Relaxed structures: Pm-3m LuMg(110) on Fm-3m TaN(100)

3 cells of LuMg(110) on 6 of TaN(100), with [1-11] along [011]; the film is strained by +2.5% and −3.4% in the plane and +0.0% along its normal. The learned potential PET-MAD placed the film on the substrate, for up to three pairs of terminations. DFT then relaxed up to 6 Å on each side of the interface, with the rest of the substrate held and the rest of the film rigid, and the same atoms of each slab alone.

The interface (15 Lu, 15 Mg, 36 N and 36 Ta atoms), relaxed in r2SCAN+rVV10:
102
Lattice="6.2063 0 0 0 9.3095 0 0 0 38.4" pbc="T T F"
N 2.826 3.003 7.125
N 5.929 3.003 7.125
N 2.826 6.106 7.125
N 5.929 6.106 7.125
N 2.826 9.209 7.125
N 5.929 9.209 7.125
Ta 1.272 1.448 7.486
Ta 4.376 1.448 7.486
Ta 1.272 4.551 7.486
Ta 4.376 4.551 7.486
Ta 1.272 7.654 7.486
Ta 4.376 7.654 7.486
Ta 2.865 3.025 9.412
Ta 5.969 3.025 9.412
Ta 2.865 6.128 9.412
Ta 5.969 6.128 9.412
Ta 2.865 9.231 9.412
Ta 5.969 9.231 9.412
N 1.314 1.476 9.663
N 4.418 1.476 9.663
N 1.314 4.58 9.663
N 4.418 4.58 9.663
N 1.314 7.683 9.663
N 4.418 7.683 9.663
N 2.802 3.011 11.666
N 5.905 3.011 11.666
N 2.802 6.114 11.666
N 5.905 6.114 11.666
N 2.802 9.217 11.666
N 5.905 9.217 11.666
Ta 1.259 1.462 11.878
Ta 4.362 1.462 11.878
Ta 1.259 4.565 11.878
Ta 4.362 4.565 11.878
Ta 1.259 7.668 11.878
Ta 4.362 7.668 11.878
Ta 6.044 2.962 13.877
Ta 2.932 3.132 13.862
Ta 2.971 6.103 13.901
Ta 5.818 6.184 13.862
Ta 2.732 9.205 13.879
Ta 6.093 9.299 13.884
N 4.402 1.455 14.071
N 1.298 4.646 14.075
N 1.305 7.567 14.125
N 4.418 7.83 14.076
N 1.424 1.567 14.153
N 4.519 4.517 14.183
N 6.012 0.003 16.122
N 2.813 3.115 16.122
N 2.948 6.131 16.143
N 5.938 6.138 16.075
N 2.897 9.132 16.101
N 6.017 2.95 16.158
Ta 4.311 1.479 16.294
Ta 1.246 4.654 16.315
Ta 4.539 7.715 16.293
Ta 1.431 1.447 16.381
Ta 4.461 4.526 16.419
Ta 1.311 7.631 16.366
Ta 3.078 3.034 18.403
Ta 5.923 3.099 18.402
Ta 5.956 6.067 18.406
Ta 2.729 6.189 18.374
N 4.397 7.694 18.41
Ta 2.764 9.19 18.352
Ta 6.016 9.28 18.358
N 4.458 1.378 18.458
N 1.35 1.605 18.525
N 1.376 4.499 18.469
N 4.362 4.708 18.632
N 1.203 7.666 18.608
Mg 4.114 7.754 20.64
Mg 4.66 1.502 20.678
Mg 1.33 4.613 20.698
Lu 1.545 1.548 20.774
Lu 4.446 4.638 20.898
Lu 1.014 7.659 20.867
Mg 3.291 2.917 23.378
Mg 5.664 6.239 23.417
Lu 4.564 9.243 23.447
Lu 0.182 3.108 23.473
Lu 2.562 6.104 23.47
Mg 1.454 9.275 23.587
Lu 2.421 1.507 26.073
Mg 5.524 1.507 26.073
Mg 1.387 4.611 26.073
Lu 4.49 4.611 26.073
Lu 0.353 7.714 26.073
Mg 3.456 7.714 26.073
Mg 3.462 3.054 28.591
Mg 5.531 6.157 28.591
Mg 1.393 9.261 28.591
Lu 0.357 3.054 28.732
Lu 2.426 6.157 28.732
Lu 4.495 9.261 28.732
Lu 2.427 1.508 31.101
Lu 4.496 4.611 31.101
Lu 0.358 7.714 31.101
Mg 5.531 1.508 31.337
Mg 1.393 4.611 31.337
Mg 3.462 7.714 31.337

The strained slab of Pm-3m LuMg(110) alone (15 Lu and 15 Mg atoms), relaxed in r2SCAN+rVV10:
30
Lattice="6.2063 0 0 0 9.3095 0 0 0 24" pbc="T T F"
Mg 5.517 1.474 6.662
Mg 1.379 4.577 6.662
Mg 3.448 7.681 6.662
Lu 2.414 1.474 6.942
Lu 4.482 4.577 6.942
Lu 0.345 7.68 6.942
Lu 0.345 3.025 9.31
Lu 2.414 6.128 9.31
Lu 4.483 9.231 9.31
Mg 3.449 3.024 9.462
Mg 5.517 6.127 9.462
Mg 1.38 9.231 9.462
Lu 2.41 1.475 12.002
Mg 5.513 1.475 12.002
Mg 1.375 4.578 12.002
Lu 4.479 4.578 12.002
Lu 0.341 7.682 12.002
Mg 3.444 7.682 12.002
Mg 3.451 3.022 14.521
Mg 5.519 6.125 14.521
Mg 1.382 9.228 14.521
Lu 0.345 3.022 14.662
Lu 2.414 6.125 14.662
Lu 4.483 9.228 14.662
Lu 2.415 1.476 17.031
Lu 4.484 4.579 17.031
Lu 0.347 7.682 17.031
Mg 5.519 1.475 17.267
Mg 1.381 4.579 17.267
Mg 3.45 7.682 17.267
